Relaxed structures: P21/c Ba2Bi2O5(100) on P42/nmc ZrO2(101)

1 cell of Ba2Bi2O5(100) on 2 of ZrO2(101), with [001] along [10-1]; the film is strained by +4.2% and −4.7% in the plane and +1.0% along its normal. The learned potential PET-MAD placed the film on the substrate, for up to three pairs of terminations. DFT then relaxed up to 6 Å on each side of the interface, with the rest of the substrate held and the rest of the film rigid, and the same atoms of each slab alone.

The interface (12 Ba, 12 Bi, 86 O and 28 Zr atoms), relaxed in r2SCAN+rVV10:
138
Lattice="0 6.3232 0 -7.1917 0 0 0 0 56" pbc="T T F"
O -5.413 5.756 6.872
O -1.818 5.756 6.872
O -7.19 2.259 7.087
O -3.594 2.259 7.087
Zr -5.399 1.315 7.701
Zr -1.803 1.315 7.701
Zr -7.173 4.576 7.818
Zr -3.577 4.576 7.818
O -5.387 3.701 8.39
O -1.791 3.701 8.39
O -3.604 0.112 8.649
O -0.009 0.112 8.649
O -5.399 1.537 9.786
O -1.803 1.537 9.786
O -7.187 4.298 10.053
O -3.591 4.298 10.053
Zr -5.392 3.415 10.646
Zr -1.796 3.415 10.646
Zr -7.19 0.289 10.7
Zr -3.594 0.289 10.7
O -5.393 5.743 11.272
O -1.797 5.743 11.272
O -3.597 2.171 11.552
O -0.001 2.171 11.552
O -5.394 3.611 12.735
O -1.798 3.611 12.735
O -3.596 0.022 13.03
O 0 0.022 13.03
Zr -3.596 2.328 13.622
Zr 0 2.328 13.622
Zr -5.394 5.489 13.622
Zr -1.798 5.489 13.622
O -5.394 1.471 14.214
O -1.798 1.471 14.214
O -3.596 4.206 14.509
O 0 4.206 14.509
O -5.394 5.655 15.693
O -1.798 5.655 15.693
O -3.596 2.067 15.988
O 0 2.067 15.988
Zr -5.394 1.211 16.58
Zr -1.798 1.211 16.58
Zr -3.596 4.372 16.58
Zr 0 4.372 16.58
O -5.394 3.516 17.172
O -1.798 3.516 17.172
O -3.596 6.251 17.467
O 0 6.251 17.467
O -5.394 1.377 18.651
O -1.798 1.377 18.651
O -3.596 4.112 18.946
O 0 4.112 18.946
Zr -3.596 0.094 19.538
Zr 0 0.094 19.538
Zr -5.394 3.256 19.538
Zr -1.798 3.256 19.538
O -5.394 5.561 20.13
O -1.798 5.561 20.13
O -3.596 1.973 20.425
O 0 1.973 20.425
O -5.413 3.397 21.62
O -1.786 3.442 21.597
O -7.167 6.163 21.9
O -3.621 6.154 21.898
Zr -5.399 5.278 22.409
Zr -3.557 2.116 22.495
Zr -0.028 2.149 22.501
Zr -1.8 5.336 22.563
O -1.792 1.245 22.954
O -5.382 1.306 23.183
O -3.529 3.995 23.365
O -0.088 4.043 23.392
O -5.371 5.376 24.454
O -1.887 5.585 24.645
O -3.532 1.843 24.949
O -0.028 1.879 24.864
Zr -5.385 0.903 25.341
Zr -7.157 4.226 25.436
Zr -3.63 4.21 25.397
Zr -1.714 1.104 25.726
O -5.414 3.298 26.145
O -1.788 3.427 26.143
O -7.019 6.042 26.347
O -3.934 5.957 26.469
O -1.803 1.111 27.729
Bi -4.102 1.944 28.543
Bi -2.184 5.318 28.467
O -3.091 3.391 29.726
O -3.497 0.226 29.751
O -5.681 2.236 29.891
O -0.752 5.476 29.96
Ba -0.916 1.82 30.233
Ba -5.528 4.901 30.29
Ba -4.536 1.773 32.214
Ba -1.933 4.949 32.221
O -2.084 1.336 32.594
O -4.385 4.506 32.609
O -6.604 0.134 32.744
O -7.037 3.301 32.706
Bi -0.583 1.333 34.002
Bi -5.897 4.48 34.009
O -5.037 2.618 34.898
O -1.44 5.781 34.89
Bi -4.166 0.744 35.774
Bi -2.292 3.89 35.776
O -5.693 0.661 37.143
O -3.064 1.943 37.109
O -0.754 3.833 37.137
O -3.383 5.088 37.113
Ba -0.932 0.313 37.586
Ba -5.522 3.479 37.592
Ba -4.543 0.344 39.482
Ba -1.937 3.506 39.479
O -4.365 3.15 39.928
O -2.119 6.309 39.925
O -6.995 1.879 39.952
O -6.681 5.051 39.95
Bi -5.897 3.073 41.294
Bi -0.583 6.248 41.286
O -5.037 1.21 42.183
O -1.44 4.374 42.175
Bi -2.292 2.482 43.061
Bi -4.166 5.66 43.059
O -2.991 0.527 44.336
O -0.739 2.448 44.418
O -3.418 3.65 44.384
O -5.654 5.653 44.486
Ba -5.512 2.015 44.937
Ba -0.904 5.185 44.872
Ba -1.94 2.083 46.699
Ba -4.419 5.087 46.837
O -1.998 4.674 47.201
O -4.352 1.488 47.256
O -6.617 3.524 47.286
O -0.052 0.454 47.446
Bi -0.358 4.892 48.57
Bi -5.792 1.455 48.712
O -5.456 5.753 49.121

The strained slab of P21/c Ba2Bi2O5(100) alone (12 Ba, 12 Bi and 30 O atoms), relaxed in r2SCAN+rVV10:
54
Lattice="0 6.3232 0 -7.1917 0 0 0 0 34.56" pbc="T T F"
O -1.907 1.265 6.702
Bi -2.227 5.551 7.12
Bi -3.986 2.115 7.254
O -3.684 0.227 8.375
O -3.054 3.488 8.535
O -5.629 2.336 8.625
O -0.787 5.522 8.573
Ba -0.859 1.916 8.987
Ba -5.568 4.922 9.127
Ba -4.535 1.805 10.934
Ba -1.945 4.98 10.899
O -2.089 1.345 11.324
O -7.037 3.34 11.42
O -4.364 4.538 11.398
O -6.618 0.155 11.473
Bi -0.6 1.348 12.745
Bi -5.914 4.495 12.753
O -5.054 2.633 13.641
O -1.457 5.797 13.634
Bi -4.183 0.76 14.517
Bi -2.309 3.905 14.52
O -5.709 0.677 15.887
O -3.081 1.958 15.852
O -0.771 3.848 15.88
O -3.4 5.104 15.856
Ba -0.949 0.329 16.33
Ba -5.538 3.495 16.336
Ba -4.56 0.359 18.225
Ba -1.954 3.522 18.223
O -2.136 0.002 18.668
O -7.012 1.894 18.696
O -4.382 3.165 18.671
O -6.698 5.066 18.694
Bi -5.914 3.088 20.038
Bi -0.6 6.264 20.03
O -5.054 1.226 20.926
O -1.457 4.389 20.919
Bi -2.309 2.498 21.805
Bi -4.183 5.675 21.802
O -3.008 0.542 23.08
O -3.434 3.665 23.128
O -0.756 2.463 23.162
O -5.671 5.668 23.23
Ba -0.921 5.2 23.616
Ba -5.528 2.031 23.68
Ba -1.956 2.098 25.442
Ba -4.436 5.102 25.58
O -2.014 4.689 25.944
O -4.368 1.503 26
O -6.633 3.539 26.03
O -0.069 0.469 26.189
Bi -0.375 4.907 27.313
Bi -5.809 1.47 27.456
O -5.473 5.768 27.864
